Relaxed structures from a DFT study of an S vacancy near the interface of amorphous Al2O3 on monolayer MoS2

They can include metastable forms and reference structures, such as a clean host or a free molecule. Learned potentials proposed many of the starting structures, and made any amorphous part.

A periodic cell (Al120H16Mo32O188S63, charge +1, net moment 1 μB), relaxed in HSE06+D3(BJ):
419
Lattice="12.6898 10.9897 0 -12.6898 10.9897 0 0 0 19.6064" pbc="T T T"
S 0.465 7.185 1.545
S 0.434 1.699 1.626
S -4.301 4.439 1.558
S -1.119 4.438 1.558
S 2.035 4.429 1.584
S -5.889 7.185 1.569
S -2.722 7.2 1.562
S 3.647 7.172 1.561
S 6.853 7.17 1.599
S -10.657 9.902 1.588
S -7.476 9.925 1.571
S -4.303 9.941 1.575
S -1.155 9.941 1.582
S 2.074 9.92 1.574
S 5.256 9.906 1.585
S 8.418 9.886 1.596
S -9.063 12.671 1.566
S -5.888 12.68 1.572
S -2.715 12.709 1.597
S 0.44 12.693 1.632
S 3.648 12.671 1.566
S 6.808 12.673 1.565
S 9.974 12.678 1.568
S -7.478 15.416 1.568
S 2.043 15.414 1.589
S 5.219 15.42 1.562
S -4.28 15.462 1.597
S -1.14 15.46 1.593
S 0.417 18.161 1.573
S 3.636 18.162 1.561
S -1.179 20.878 1.6
Mo -2.711 3.53 3.097
Mo 0.45 3.536 3.134
Mo 3.625 3.512 3.11
Mo -4.3 6.267 3.099
Mo -1.125 6.276 3.084
Mo 2.05 6.269 3.096
Mo 5.22 6.254 3.109
Mo -9.055 8.992 3.107
Mo -5.886 9.018 3.111
Mo -2.721 9.024 3.119
Mo 0.45 9.012 3.087
Mo 3.657 8.992 3.107
Mo 6.846 8.991 3.139
Mo -10.651 11.758 3.105
Mo -7.48 11.76 3.107
Mo -4.309 11.771 3.116
Mo -1.134 11.764 3.129
Mo 2.06 11.764 3.104
Mo 5.232 11.754 3.108
Mo 8.39 11.756 3.104
Mo 11.548 11.751 3.116
Mo -5.889 14.51 3.111
Mo 0.458 14.528 3.14
Mo 3.639 14.502 3.11
Mo 6.807 14.507 3.103
Mo -2.708 14.557 3.14
Mo 5.216 17.246 3.106
Mo -1.12 17.255 3.132
Mo 2.045 17.255 3.099
Mo 0.41 19.975 3.114
Mo 9.972 9.029 3.166
Mo -4.309 17.244 3.152
S -4.296 4.436 4.641
S -1.139 4.471 4.631
S -5.885 7.18 4.641
S -2.708 7.183 4.634
S 0.459 7.186 4.627
S 3.633 7.167 4.647
S -10.667 9.9 4.601
S -7.478 9.927 4.647
S 2.045 9.907 4.597
S -9.065 12.666 4.638
S -2.72 12.697 4.65
S 3.646 12.666 4.638
S 6.81 12.679 4.646
S 9.971 12.692 4.634
S -7.482 15.413 4.649
S 5.224 15.416 4.647
S -2.706 18.17 4.617
S 3.631 18.156 4.647
S 0.45 1.687 4.654
S 2.048 4.45 4.653
S 6.803 7.149 4.68
S -4.305 9.937 4.658
S -1.121 9.924 4.651
S 5.235 9.921 4.65
S 8.415 9.949 4.692
S -5.899 12.679 4.653
S 0.469 12.677 4.659
S -4.324 15.436 4.686
S 2.063 15.436 4.655
S -1.106 15.474 4.676
S 0.456 18.143 4.663
S -1.147 20.927 4.683
H -10.731 10.602 6.6
H 1.962 10.607 6.599
H -4.362 6.984 6.783
H -4.377 18 6.792
H -3.611 13.068 7.121
H 9.099 13.157 7.157
O -1.301 3.506 7.333
H -9.461 13.302 7.33
H 3.229 13.303 7.332
O -1.3 14.494 7.329
O 2.261 2.613 7.359
O 2.261 13.605 7.361
O -10.408 10.879 7.464
O 2.281 10.882 7.465
O -2.117 20.109 7.646
O -1.029 6.566 7.69
O -4.169 6.883 7.722
O -2.12 9.126 7.653
O -1.03 17.549 7.687
O -4.171 17.877 7.724
O -0.331 0.628 7.835
O -0.331 11.621 7.834
O -7.96 13.017 7.779
O 4.729 13.019 7.779
O 0.761 8.88 7.859
O -3.218 12.65 7.888
O 9.476 12.666 7.889
O 0.761 19.867 7.857
O -6.057 15.547 8.007
O 6.636 15.546 8.01
O 3.851 4.774 8.117
Al -0.674 4.882 8.123
O 1.081 5.328 8.06
O 3.853 15.765 8.117
Al -0.671 15.866 8.127
O 1.082 16.317 8.06
Al 1.354 1.294 8.229
Al -1.396 2.036 8.207
Al -2.445 7.537 8.19
Al -0.681 9.86 8.223
Al 1.352 12.286 8.23
Al -1.407 13.021 8.197
Al -2.444 18.523 8.192
Al -0.68 20.847 8.224
Al 0.778 7.129 8.302
O 2.734 7.56 8.317
Al 0.782 18.118 8.304
O 2.734 18.548 8.318
O -8.136 9.885 8.434
O 4.556 9.886 8.43
Al -7.441 14.584 8.412
Al 5.251 14.585 8.412
Al 2.197 4.034 8.481
Al -10.166 9.359 8.481
Al 2.52 9.359 8.48
Al 2.2 15.025 8.482
Al -5.568 6.067 8.616
O -7.075 7.127 8.591
O 5.613 7.127 8.589
Al -5.572 17.055 8.617
Al -7.528 11.593 8.704
Al 5.162 11.594 8.702
Al 3.956 6.4 8.776
Al 3.959 17.39 8.778
O -5.859 12.062 9.132
O 6.831 12.064 9.13
O 0.504 2.747 9.189
O 0.504 13.742 9.192
Al -7.167 8.719 9.377
Al 5.521 8.72 9.374
Al -4.141 12.387 9.405
Al 8.548 12.389 9.401
O -10.322 12.08 9.667
O 2.365 12.082 9.668
O -1.11 4.827 9.852
O -2.579 7.209 9.892
O -1.11 15.813 9.854
O -2.578 18.195 9.892
O -1.784 1.921 9.962
O 0.243 7.303 10
O -0.655 9.898 10.005
O -1.793 12.911 9.951
O 0.242 18.291 10
O -0.658 20.884 10.004
O 2.623 3.739 10.164
O -5.805 9.347 10.242
O 6.884 9.347 10.237
O -10.523 9.64 10.239
O 2.167 9.642 10.239
O -3.319 11.026 10.161
O 9.372 11.026 10.152
O -7.433 14.365 10.199
O 5.258 14.366 10.199
O 2.626 14.73 10.165
O -5.086 6.184 10.314
O -5.087 17.171 10.313
O 3.702 6.148 10.529
O -7.826 11.521 10.509
O 4.864 11.522 10.507
O 3.702 17.138 10.53
O -4.659 13.561 10.635
O 8.033 13.562 10.634
Al 1.607 2.359 10.653
Al -0.912 3.289 10.696
Al -1.154 6.402 10.749
Al 1.608 13.353 10.653
Al -0.909 14.271 10.692
Al -1.45 11.272 10.812
Al 11.246 11.272 10.813
Al -1.154 17.388 10.75
O -8.039 8.558 10.895
O 4.651 8.558 10.893
Al 0.587 8.837 10.902
Al -6.474 12.905 10.86
Al 6.217 12.906 10.858
Al 0.587 19.826 10.903
Al -9.558 11.121 10.954
Al 3.132 11.122 10.952
Al 3.994 4.435 11.108
Al -4.454 10.098 11.077
Al 8.236 10.1 11.069
Al 3.997 15.427 11.109
Al -3.749 7.138 11.311
Al -3.75 18.125 11.31
O 0.188 0.906 11.389
O 0.177 11.909 11.386
Al 3.425 7.546 11.636
Al 3.425 18.536 11.638
Al -7.053 9.953 11.737
Al 5.638 9.952 11.735
O 0.495 3.235 11.834
Al -5.845 5.606 11.785
O -3.52 8.829 11.829
O 9.169 8.829 11.821
O 0.497 14.23 11.833
Al -5.847 16.595 11.785
O -2.132 3.545 12.028
O -5.622 11.167 11.985
O 7.069 11.167 11.981
O -2.13 14.529 12.026
O -2.438 6.238 12.098
O 1.766 7.922 12.128
O -10.072 12.648 12.148
O 2.617 12.649 12.147
Al -3.841 14.111 12.062
Al 8.849 14.112 12.062
O -2.44 17.225 12.098
O 1.765 18.911 12.129
O -0.116 5.692 12.24
O -0.117 16.684 12.24
O 5.325 4.959 12.281
O -0.628 8.413 12.303
O 5.326 15.95 12.281
O -0.63 19.403 12.304
O -8.775 10.34 12.423
O 3.916 10.341 12.421
O -2.033 10.824 12.489
O 10.656 10.824 12.487
O 2.877 4.374 12.637
O -6.798 13.268 12.617
O 5.893 13.267 12.615
O 2.877 15.366 12.638
O -4.972 4.314 12.675
O -4.94 6.791 12.732
O 7.75 6.791 12.73
O -4.972 15.304 12.675
Al 0.77 1.533 12.915
Al 0.766 12.526 12.914
Al -2.134 9.105 12.999
Al -2.138 20.094 12.991
Al 1.008 4.426 13.088
Al -1.733 4.948 13.085
Al 0.467 7.161 13.116
Al 1.008 15.418 13.088
Al -1.733 15.933 13.083
Al 0.465 18.151 13.117
O -6.472 9.028 13.175
O 6.218 9.027 13.172
O -3.848 12.788 13.192
O 8.843 12.788 13.191
O 4.015 7.13 13.315
O 4.014 18.12 13.318
Al -5.588 12.24 13.603
Al 7.103 12.239 13.6
Al -9.481 13.698 13.612
Al 3.208 13.698 13.611
Al -2.353 12.034 13.695
Al 10.338 12.034 13.695
Al -6.592 14.802 13.674
Al 6.099 14.801 13.673
O -11.265 11.022 13.802
O 1.422 11.023 13.797
Al -9.531 10.836 13.868
Al 3.157 10.836 13.865
Al 3.391 5.591 14.003
Al 3.39 16.581 14.005
O -0.675 1.545 14.077
O 1.481 2.856 14.129
Al -4.568 5.724 14.092
O 1.562 5.877 14.126
Al -7.773 8.407 14.147
Al 4.916 8.407 14.145
O -0.676 12.537 14.077
O 1.481 13.847 14.129
Al -4.566 16.712 14.089
O 1.561 16.869 14.128
O -0.499 4.348 14.295
O -3.037 4.806 14.296
O -0.499 15.338 14.294
O -3.037 15.793 14.295
O -3.205 8.652 14.447
O 9.487 8.654 14.442
O 4.35 3.88 14.466
O 4.351 14.869 14.464
O -0.588 7.153 14.646
O -0.592 18.143 14.648
Al -5.194 9.149 14.734
Al 7.496 9.147 14.731
O -8.938 12.291 14.653
O 3.751 12.291 14.65
O -5.725 10.909 14.781
O 6.966 10.907 14.777
O -5.796 13.607 14.805
O 6.894 13.605 14.804
O -6.118 16.238 14.792
O 6.57 16.236 14.794
O -9.027 9.5 14.922
O 3.662 9.499 14.918
O -0.956 9.755 14.911
O -0.954 20.746 14.916
Al -12.422 10.963 15.103
Al 0.267 10.962 15.1
O -2.893 11.42 15.2
O 9.798 11.42 15.2
Al -0.089 2.838 15.373
Al -0.089 13.827 15.373
O -6.653 8.248 15.475
O 6.037 8.247 15.472
Al 0.071 5.648 15.642
Al 0.071 16.637 15.642
O -4.204 6.568 15.696
Al -2.542 7.13 15.731
O -4.201 17.56 15.69
Al -2.536 18.119 15.723
O 3.649 5.853 15.801
O 3.646 16.839 15.803
Al -2.761 4.354 16.016
Al -0.14 8.383 15.968
Al -2.641 9.796 15.997
Al 10.05 9.795 15.994
Al -2.762 15.343 16.014
Al -0.14 19.373 15.969
O -1.876 2.823 16.21
Al 4.453 4.33 16.222
O 1.15 9.646 16.234
O -1.876 13.812 16.211
Al 4.457 15.318 16.219
O 1.15 20.636 16.241
O 0.513 1.305 16.256
O 0.516 12.294 16.253
O -1.663 5.677 16.38
O -4.427 9.628 16.4
O 8.264 9.626 16.397
Al -8.587 12.432 16.398
Al 4.103 12.432 16.395
O -1.663 16.665 16.381
O 0.692 4.121 16.459
Al -9.797 9.531 16.499
Al 2.892 9.53 16.495
O 0.692 15.11 16.459
Al -5.572 5.511 16.572
O 0.983 7.013 16.589
Al -5.601 11.016 16.616
Al 7.09 11.015 16.612
Al -5.644 13.748 16.565
Al 7.047 13.746 16.564
Al -5.571 16.504 16.569
O 0.982 18.003 16.589
Al -2.824 12.389 16.657
Al 9.866 12.39 16.657
O -1.783 19.336 16.75
O 3.384 3.022 16.807
O -4.33 4.134 16.763
O -1.781 8.348 16.75
O 3.385 14.012 16.806
O -4.331 15.128 16.765
O -6.933 12.307 16.867
O 5.757 12.304 16.863
O -6.757 15.082 17.035
O 5.934 15.077 17.036
Al 2.649 6.615 17.09
O -4.511 12.434 17.121
O 8.179 12.432 17.119
Al 2.648 17.603 17.092
Al -7.098 8.078 17.162
Al 5.592 8.079 17.159
O -9.659 11.195 17.192
O 3.033 11.194 17.188
O -9.037 8.139 17.301
O 3.655 8.141 17.299
O -2.103 10.998 17.467
O 10.584 10.998 17.47
Al 1.99 3.829 17.59
O -6.347 6.653 17.649
Al 1.991 14.817 17.589
O 6.351 6.659 17.651
O -6.716 9.784 17.671
O 5.978 9.784 17.672
Al -11.312 11.772 17.669
Al 1.381 11.771 17.666
H 11.354 10.896 18.049
H -1.34 10.893 18.055
O 2.612 5.3 18.196
O 2.603 16.291 18.201
H -7.235 10.227 18.344
H 5.443 10.235 18.326
O 1.551 2.365 18.541
O 1.555 13.354 18.54
O -12.293 10.857 18.756
O 0.401 10.861 18.753
H 0.527 9.926 18.895
H 0.525 20.908 18.869
H 1.039 2.379 19.363
H 1.052 13.361 19.367

A periodic cell (Al120H16Mo32O188S63), relaxed in HSE06+D3(BJ):
419
Lattice="12.6898 10.9897 0 -12.6898 10.9897 0 0 0 19.6064" pbc="T T T"
S -4.364 4.482 1.544
S -1.18 4.482 1.546
S -2.783 7.247 1.548
S 0.408 7.235 1.535
S 5.151 15.469 1.55
S 0.367 1.738 1.616
S 1.979 4.479 1.575
S 5.167 4.489 1.561
S -5.954 7.234 1.555
S 3.602 7.224 1.556
S 6.827 7.233 1.603
S 8.366 9.902 1.599
S 11.436 9.904 1.605
S -10.72 9.955 1.591
S -7.534 9.98 1.558
S -4.363 9.994 1.562
S -1.217 9.996 1.573
S 2.012 9.975 1.571
S 5.196 9.957 1.58
S -9.117 12.728 1.558
S -5.939 12.749 1.563
S 3.582 12.727 1.557
S 6.752 12.709 1.555
S 9.913 12.711 1.56
S -2.776 12.768 1.591
S 0.368 12.765 1.623
S -4.317 15.547 1.599
S -1.228 15.546 1.597
S 1.964 15.477 1.581
S 0.317 18.224 1.579
S 3.558 18.213 1.553
Mo -2.773 3.574 3.084
Mo 0.391 3.582 3.121
Mo 3.573 3.569 3.1
Mo -4.363 6.314 3.082
Mo -1.185 6.323 3.071
Mo 1.994 6.321 3.086
Mo 5.175 6.307 3.109
Mo -9.113 9.046 3.097
Mo 3.596 9.046 3.099
Mo 6.779 9.046 3.142
Mo -5.946 9.068 3.096
Mo -2.782 9.073 3.105
Mo 0.386 9.063 3.078
Mo -10.707 11.814 3.098
Mo -7.532 11.817 3.094
Mo -4.367 11.824 3.104
Mo -1.199 11.819 3.12
Mo 1.991 11.825 3.094
Mo 5.166 11.806 3.098
Mo 8.333 11.794 3.101
Mo 11.481 11.789 3.115
Mo -5.941 14.578 3.11
Mo -2.772 14.608 3.141
Mo 0.386 14.596 3.139
Mo 3.569 14.558 3.098
Mo 6.743 14.552 3.088
Mo 1.968 17.309 3.099
Mo 5.149 17.298 3.091
Mo 0.351 20.03 3.122
Mo 9.908 9.019 3.184
Mo -4.315 17.332 3.17
Mo -1.239 17.343 3.152
S 0.391 1.736 4.644
S -4.36 4.483 4.624
S -1.201 4.517 4.617
S 1.989 4.5 4.64
S 5.155 4.48 4.643
S -5.948 7.228 4.626
S -2.771 7.229 4.617
S 0.399 7.234 4.615
S 3.577 7.221 4.638
S -10.716 9.96 4.597
S -7.532 9.982 4.632
S -4.367 9.985 4.643
S -1.185 9.974 4.639
S 1.979 9.965 4.586
S 5.163 9.98 4.648
S -9.116 12.722 4.625
S -5.953 12.737 4.641
S -2.784 12.743 4.645
S 3.58 12.723 4.624
S 6.747 12.726 4.634
S 9.907 12.738 4.624
S 1.995 15.492 4.648
S 5.16 15.467 4.631
S 3.568 18.21 4.636
S 6.756 7.208 4.681
S 8.352 9.986 4.69
S 11.478 9.976 4.683
S 0.402 12.737 4.65
S -4.373 15.501 4.683
S -1.183 15.538 4.672
S -2.77 18.224 4.708
S 0.381 18.201 4.664
H -10.693 10.617 6.596
H 1.987 10.616 6.596
H -4.337 6.96 6.778
H -4.339 17.958 6.789
H -3.618 12.929 7.066
H 9.073 12.971 7.076
O -1.283 3.494 7.329
H -9.462 13.299 7.332
H 3.227 13.299 7.332
O -1.283 14.483 7.334
O 2.262 2.611 7.37
O 2.262 13.601 7.371
O -10.401 10.878 7.478
O 2.287 10.879 7.474
O -1.02 6.556 7.696
O -4.158 6.874 7.721
O -2.113 9.119 7.664
O -1.02 17.544 7.701
O -4.16 17.867 7.732
O -2.112 20.108 7.668
O -0.325 0.624 7.84
O -0.325 11.614 7.84
O -7.954 13.014 7.788
O 4.736 13.015 7.787
O 0.768 8.872 7.868
O -3.216 12.617 7.877
O 9.473 12.623 7.874
O 0.768 19.861 7.87
O -6.049 15.544 8.017
O 6.643 15.543 8.014
O 3.861 4.772 8.12
Al -0.663 4.869 8.124
O 1.09 5.323 8.067
O 3.863 15.763 8.12
Al -0.663 15.857 8.13
O 1.091 16.312 8.069
Al 1.354 1.293 8.239
Al -1.417 2.018 8.178
Al -2.436 7.528 8.192
Al -0.673 9.853 8.228
Al 1.354 12.283 8.239
Al -1.42 13.005 8.179
Al -2.437 18.516 8.197
Al -0.672 20.843 8.231
Al 0.784 7.122 8.306
O 2.741 7.556 8.326
Al 0.784 18.111 8.309
O 2.742 18.545 8.326
O -8.123 9.882 8.436
O 4.566 9.882 8.435
Al -7.432 14.582 8.414
Al 5.259 14.582 8.412
Al 2.209 4.034 8.485
Al -10.165 9.354 8.484
Al 2.524 9.354 8.482
Al 2.212 15.024 8.485
Al -5.559 6.063 8.614
O -7.065 7.123 8.594
O 5.623 7.123 8.595
Al -5.561 17.053 8.619
Al -7.516 11.589 8.703
Al 5.173 11.589 8.702
Al 3.967 6.398 8.778
Al 3.969 17.388 8.778
O -5.847 12.054 9.133
O 6.843 12.055 9.132
O 0.515 2.749 9.209
O 0.515 13.738 9.211
Al -7.158 8.716 9.378
Al 5.531 8.717 9.377
Al -4.128 12.378 9.405
Al 8.562 12.379 9.402
O -10.32 12.077 9.676
O 2.37 12.077 9.676
O -1.8 1.915 9.934
O -1.1 4.811 9.853
O -2.569 7.198 9.895
O -1.802 12.904 9.935
O -1.1 15.8 9.858
O -2.568 18.187 9.899
O 0.249 7.295 10.006
O -0.647 9.893 10.011
O 0.251 18.284 10.008
O -0.646 20.883 10.013
O 2.643 3.739 10.167
O -5.796 9.34 10.246
O 6.894 9.341 10.245
O -10.516 9.637 10.245
O 2.174 9.637 10.244
O -3.312 11.015 10.167
O 9.378 11.015 10.163
O -7.419 14.363 10.203
O 5.272 14.364 10.202
O 2.644 14.729 10.167
O -5.077 6.18 10.314
O -5.078 17.17 10.317
O 3.715 6.145 10.533
O -7.816 11.518 10.509
O 4.874 11.518 10.508
O 3.716 17.135 10.533
O -4.647 13.553 10.634
O 8.043 13.553 10.632
Al 1.627 2.366 10.659
Al -0.888 3.259 10.678
Al -1.146 6.384 10.748
Al 1.628 13.356 10.659
Al -0.888 14.247 10.68
Al -1.452 11.266 10.811
Al 11.239 11.268 10.81
Al -1.145 17.373 10.751
O -8.031 8.556 10.895
O 4.659 8.556 10.895
Al 0.592 8.829 10.906
Al -6.462 12.901 10.859
Al 6.228 12.901 10.858
Al 0.593 19.818 10.908
Al -9.547 11.117 10.954
Al 3.143 11.116 10.953
Al 4.011 4.434 11.112
Al -4.445 10.087 11.084
Al 8.246 10.088 11.081
Al 4.012 15.424 11.112
Al -3.736 7.129 11.313
Al -3.736 18.118 11.317
O 0.164 0.932 11.386
O 0.162 11.921 11.388
Al 3.434 7.543 11.638
Al 3.434 18.533 11.638
Al -7.043 9.947 11.738
Al 5.647 9.948 11.737
O 0.513 3.241 11.836
Al -5.833 5.599 11.784
O -3.506 8.82 11.832
O 9.184 8.821 11.833
O 0.514 14.229 11.837
Al -5.834 16.589 11.788
O -2.112 3.522 12.021
O -5.612 11.159 11.988
O 7.078 11.16 11.986
O -2.112 14.509 12.023
O -2.431 6.217 12.096
O 1.774 7.915 12.131
O -10.064 12.645 12.149
O 2.625 12.644 12.149
Al -3.827 14.103 12.06
Al 8.864 14.103 12.058
O -2.431 17.206 12.099
O 1.775 18.905 12.132
O -0.107 5.689 12.243
O -0.107 16.678 12.245
O 5.337 4.956 12.287
O -0.619 8.411 12.312
O 5.338 15.946 12.286
O -0.618 19.4 12.313
O -8.764 10.338 12.423
O 3.926 10.338 12.422
O -2.03 10.82 12.492
O 10.66 10.821 12.49
O 2.89 4.371 12.64
O -6.788 13.261 12.616
O 5.902 13.261 12.615
O 2.891 15.36 12.64
O -4.959 4.306 12.67
O -4.927 6.782 12.732
O 7.762 6.782 12.735
O -4.96 15.295 12.672
Al 0.768 1.538 12.912
Al 0.769 12.528 12.913
Al -2.122 9.104 13.009
Al -2.121 20.096 13.01
Al 1.019 4.425 13.092
Al -1.721 4.928 13.079
Al 0.474 7.156 13.12
Al 1.02 15.415 13.092
Al -1.721 15.916 13.081
Al 0.474 18.145 13.122
O -6.461 9.02 13.172
O 6.228 9.021 13.171
O -3.84 12.783 13.192
O 8.85 12.783 13.19
O 4.025 7.128 13.316
O 4.025 18.117 13.317
Al -5.578 12.232 13.603
Al 7.112 12.233 13.602
Al -9.474 13.693 13.615
Al 3.216 13.693 13.615
Al -2.345 12.031 13.698
Al 10.345 12.031 13.697
Al -6.582 14.793 13.677
Al 6.108 14.794 13.676
O -11.263 11.021 13.784
O 1.427 11.021 13.786
Al -9.528 10.831 13.865
Al 3.162 10.831 13.864
Al 3.404 5.587 14.003
Al 3.404 16.576 14.004
O -0.67 1.546 14.077
O 1.49 2.853 14.132
Al -4.552 5.71 14.088
O 1.573 5.875 14.127
Al -7.762 8.404 14.147
Al 4.927 8.405 14.146
O -0.67 12.534 14.079
O 1.491 13.842 14.132
Al -4.552 16.698 14.089
O 1.574 16.864 14.128
O -0.488 4.341 14.297
O -3.026 4.785 14.292
O -0.488 15.33 14.298
O -3.027 15.772 14.293
O -3.201 8.646 14.448
O 9.487 8.646 14.447
O 4.36 3.872 14.47
O 4.361 14.862 14.47
O -0.583 7.144 14.65
Al -5.182 9.141 14.735
Al 7.507 9.141 14.733
O -8.935 12.284 14.654
O 3.756 12.284 14.653
O -0.583 18.133 14.651
O -5.717 10.9 14.781
O 6.972 10.901 14.779
O -5.788 13.597 14.806
O 6.903 13.598 14.804
O -6.106 16.227 14.79
O 6.584 16.228 14.789
O -9.01 9.501 14.92
O 3.678 9.5 14.918
O -0.955 9.749 14.906
O -0.958 20.739 14.902
Al -12.41 10.944 15.095
Al 0.279 10.946 15.097
O -2.89 11.415 15.2
O 9.799 11.415 15.198
Al -0.082 2.827 15.375
Al -0.081 13.817 15.376
O -6.642 8.243 15.474
O 6.047 8.242 15.473
Al 0.076 5.638 15.647
Al 0.076 16.628 15.648
O -4.19 6.555 15.691
Al -2.53 7.121 15.73
O -4.19 17.543 15.691
Al -2.53 18.11 15.728
O 3.66 5.849 15.797
O 3.66 16.839 15.798
Al -2.754 4.342 16.015
Al -0.132 8.374 15.973
Al -2.634 9.79 16
Al 10.054 9.79 15.998
Al -2.755 15.331 16.017
Al -0.132 19.363 15.973
O 0.522 1.29 16.249
O -1.867 2.812 16.215
Al 4.455 4.323 16.228
O 1.168 9.624 16.191
O 0.525 12.282 16.25
O -1.868 13.801 16.216
Al 4.456 15.313 16.228
O 1.169 20.611 16.181
O -1.657 5.665 16.381
O -4.421 9.618 16.401
O 8.268 9.619 16.399
Al -8.583 12.421 16.4
Al 4.109 12.422 16.398
O -1.657 16.654 16.381
O 0.698 4.111 16.463
Al -9.791 9.524 16.493
Al 2.9 9.524 16.493
O 0.699 15.101 16.464
Al -5.564 5.501 16.567
O 0.988 6.999 16.593
Al -5.595 11.006 16.617
Al 7.095 11.007 16.615
Al -5.638 13.736 16.566
Al 7.053 13.737 16.565
Al -5.564 16.49 16.568
O 0.988 17.988 16.594
O -1.775 8.339 16.748
Al -2.816 12.377 16.663
Al 9.875 12.376 16.662
O -1.776 19.329 16.746
O 3.387 3.01 16.807
O -4.324 4.125 16.761
O 3.388 14 16.807
O -4.325 15.113 16.763
O -6.928 12.296 16.864
O 5.763 12.297 16.862
O -6.751 15.069 17.032
O 5.94 15.069 17.031
Al 2.658 6.61 17.087
O -4.505 12.422 17.122
O 8.186 12.423 17.121
Al 2.658 17.599 17.088
Al -7.091 8.069 17.16
Al 5.599 8.07 17.16
O -9.661 11.187 17.193
O 3.032 11.187 17.191
O -9.029 8.133 17.294
O 3.661 8.134 17.293
O -2.098 10.98 17.464
O 10.59 10.978 17.462
Al 1.998 3.823 17.595
O -6.338 6.644 17.641
O 6.351 6.644 17.642
Al 1.999 14.811 17.595
O -6.709 9.772 17.674
O 5.981 9.773 17.672
Al -11.308 11.779 17.672
Al 1.386 11.778 17.671
H 11.362 10.844 18.037
H -1.327 10.853 18.04
O 2.636 5.291 18.186
O 2.636 16.28 18.188
H -7.202 10.201 18.376
H 5.49 10.201 18.376
O 1.56 2.366 18.548
O 1.561 13.354 18.548
O -12.34 10.838 18.671
O 0.36 10.847 18.686
H 0.611 10.041 19.128
H 0.625 21.088 19.205
H 1.029 2.376 19.361
H 1.034 13.363 19.362
